Relaxed surfaces of Rh8Zn5B4 (Cmmm)

Miller indices refer to the conventional cell with roughly a = 8.5 Å, b = 17.2 Å, c = 2.9 Å. A slab's termination, or an adsorbate's site, needn't be the most stable one. Unless it was free, the lattice is the bulk crystal's, which may come from another functional.

A (110) slab (4 B, 8 Rh and 5 Zn atoms), relaxed in r2SCAN with the first 6 atoms held:
17
Lattice="2.838 0 0 0 9.462 0 0 0 21.3512" pbc="T T F"
Rh 0 3.933 9.258
B 1.419 5.396 9.833
Zn 1.419 8.361 10.127
Rh 0 1.116 10.658
Zn 1.419 3.199 11.314
Rh 0 5.599 11.5
Zn 1.419 4.735 7.307
B 1.419 7.925 7.803
Rh 0 9.278 8.141
Zn 1.419 1.941 8.436
Rh 0 6.534 8.513
B 1.419 0.685 12.25
Rh 0 8.425 12.321
B 1.419 6.839 12.726
Rh 0 1.954 13.186
Zn 1.419 4.119 13.719
Rh 0 6.229 14.104

A (110) slab (4 B, 8 Rh and 5 Zn atoms), relaxed in r2SCAN with the first 9 atoms held:
17
Lattice="2.838 0 0 0 9.462 0 0 0 21.3512" pbc="T T F"
Zn 1.419 4.735 6.057
B 1.419 7.925 6.553
Rh 0 9.278 6.891
Zn 1.419 1.941 7.186
Rh 0 6.534 7.263
Rh 0 3.933 8.008
B 1.419 5.396 8.583
Zn 1.419 8.361 8.877
Rh 0 1.116 9.408
Zn 1.419 3.278 10.128
Rh 0 5.722 10.145
B 1.419 0.72 10.994
Rh 0 8.465 11.092
B 1.419 6.886 11.462
Rh 0 1.979 11.937
Zn 1.419 4.096 12.577
Rh 0 6.22 12.802

A (110) slab (4 B, 8 Rh and 5 Zn atoms), relaxed in r2SCAN with the first 9 atoms held:
17
Lattice="2.838 0 0 0 9.462 0 0 0 21.3512" pbc="T T F"
Rh 0 6.229 5.997
Zn 1.419 4.119 6.382
Rh 0 1.954 6.915
B 1.419 6.839 7.376
Rh 0 8.425 7.78
B 1.419 0.685 7.851
Rh 0 5.599 8.601
Zn 1.419 3.199 8.787
Rh 0 1.116 9.444
Zn 1.419 8.274 9.877
B 1.419 5.278 10.172
Rh 0 3.788 10.824
Rh 0 6.415 11.505
Zn 1.419 1.829 11.685
Rh 0 9.159 11.885
B 1.419 7.8 12.202
Zn 1.419 4.653 12.746

A (110) slab with H added as an adsorbate (8 B, 1 H, 16 Rh and 10 Zn atoms), relaxed in r2SCAN with the first 18 atoms held:
35
Lattice="5.6759 0 0 0 9.462 0 0 0 21.3512" pbc="T T F"
Zn 1.419 4.735 6.057
Zn 4.257 4.735 6.057
B 1.419 7.925 6.553
B 4.257 7.925 6.553
Rh 0 9.278 6.891
Rh 2.838 9.278 6.891
Zn 1.419 1.941 7.186
Zn 4.257 1.941 7.186
Rh 0 6.534 7.263
Rh 2.838 6.534 7.263
Rh 0 3.933 8.008
Rh 2.838 3.933 8.008
B 1.419 5.396 8.583
B 4.257 5.396 8.583
Zn 1.419 8.361 8.877
Zn 4.257 8.361 8.877
Rh 0 1.116 9.408
Rh 2.838 1.116 9.408
Zn 1.419 3.273 10.136
Zn 4.257 3.28 10.144
Rh 2.835 5.7 10.15
Rh 0.003 5.697 10.151
B 1.419 0.716 10.933
B 4.257 0.706 10.974
Rh 2.84 8.46 11.085
Rh 5.674 8.458 11.083
B 4.257 6.868 11.449
B 1.419 6.889 11.494
Rh 0.008 1.976 11.977
Rh 2.832 1.978 11.976
Zn 1.418 4.104 12.649
Zn 4.259 4.061 12.666
Rh 2.851 6.21 12.797
Rh 5.663 6.213 12.798
H 1.422 2.125 13.059

A (110) slab with H added as an adsorbate (8 B, 1 H, 16 Rh and 10 Zn atoms), relaxed in r2SCAN with the first 18 atoms held:
35
Lattice="5.6759 0 0 0 9.462 0 0 0 21.3512" pbc="T T F"
Zn 1.419 4.735 6.057
Zn 4.257 4.735 6.057
B 1.419 7.925 6.553
B 4.257 7.925 6.553
Rh 0 9.278 6.891
Rh 2.838 9.278 6.891
Zn 1.419 1.941 7.186
Zn 4.257 1.941 7.186
Rh 0 6.534 7.263
Rh 2.838 6.534 7.263
Rh 0 3.933 8.008
Rh 2.838 3.933 8.008
B 1.419 5.396 8.583
B 4.257 5.396 8.583
Zn 1.419 8.361 8.877
Zn 4.257 8.361 8.877
Rh 0 1.116 9.408
Rh 2.838 1.116 9.408
Zn 1.425 3.281 10.142
Zn 4.253 3.279 10.141
Rh 2.838 5.736 10.126
Rh 0 5.71 10.153
B 1.414 0.756 10.969
B 4.264 0.757 10.971
Rh 0 8.484 11.085
Rh 2.838 8.467 11.09
B 1.409 6.907 11.475
B 4.266 6.906 11.473
Rh 2.839 1.937 11.967
Rh 0.004 2.048 11.958
Zn 4.235 4.07 12.646
Zn 1.437 4.069 12.656
Rh 2.836 6.195 12.771
Rh 5.674 6.24 12.801
H 0.042 2.576 13.498

A (110) slab with CO added as an adsorbate (8 B, 1 C, 1 O, 16 Rh and 10 Zn atoms), relaxed in r2SCAN with the first 18 atoms held:
36
Lattice="5.6759 0 0 0 9.462 0 0 0 21.3512" pbc="T T F"
Zn 1.419 4.735 6.057
Zn 4.257 4.735 6.057
B 1.419 7.925 6.553
B 4.257 7.925 6.553
Rh 0 9.278 6.891
Rh 2.838 9.278 6.891
Zn 1.419 1.941 7.186
Zn 4.257 1.941 7.186
Rh 0 6.534 7.263
Rh 2.838 6.534 7.263
Rh 0 3.933 8.008
Rh 2.838 3.933 8.008
B 1.419 5.396 8.583
B 4.257 5.396 8.583
Zn 1.419 8.361 8.877
Zn 4.257 8.361 8.877
Rh 0 1.116 9.408
Rh 2.838 1.116 9.408
Zn 1.415 3.264 10.144
Zn 4.261 3.265 10.144
Rh 0 5.728 10.147
Rh 2.838 5.675 10.167
B 1.411 0.707 10.972
B 4.266 0.707 10.972
Rh 0 8.435 11.092
Rh 2.838 8.456 11.079
B 1.457 6.869 11.452
B 4.219 6.87 11.452
Rh 2.838 1.936 11.952
Rh 0 1.952 11.952
Zn 1.459 4.059 12.61
Zn 4.217 4.059 12.61
Rh 0 6.137 12.822
Rh 2.839 6.229 12.829
C 0 6.522 14.65
O 0.002 6.803 15.763

A (110) slab with CO added as an adsorbate (8 B, 1 C, 1 O, 16 Rh and 10 Zn atoms), relaxed in r2SCAN with the first 18 atoms held:
36
Lattice="5.6759 0 0 0 9.462 0 0 0 21.3512" pbc="T T F"
Zn 1.419 4.735 6.057
Zn 4.257 4.735 6.057
B 1.419 7.925 6.553
B 4.257 7.925 6.553
Rh 0 9.278 6.891
Rh 2.838 9.278 6.891
Zn 1.419 1.941 7.186
Zn 4.257 1.941 7.186
Rh 0 6.534 7.263
Rh 2.838 6.534 7.263
Rh 0 3.933 8.008
Rh 2.838 3.933 8.008
B 1.419 5.396 8.583
B 4.257 5.396 8.583
Zn 1.419 8.361 8.877
Zn 4.257 8.361 8.877
Rh 0 1.116 9.408
Rh 2.838 1.116 9.408
Zn 1.419 3.274 10.135
Zn 4.257 3.261 10.131
Rh 2.844 5.708 10.16
Rh 5.67 5.708 10.16
B 1.419 0.729 10.982
B 4.257 0.702 10.984
Rh 2.846 8.449 11.088
Rh 5.668 8.449 11.088
B 1.419 6.845 11.409
B 4.257 6.893 11.498
Rh 2.839 1.97 11.941
Rh 5.674 1.97 11.941
Zn 1.419 4.08 12.582
Zn 4.257 4.144 12.559
Rh 0.086 6.245 12.873
Rh 2.752 6.245 12.873
C 1.419 6.527 14.414
O 1.419 6.891 15.515
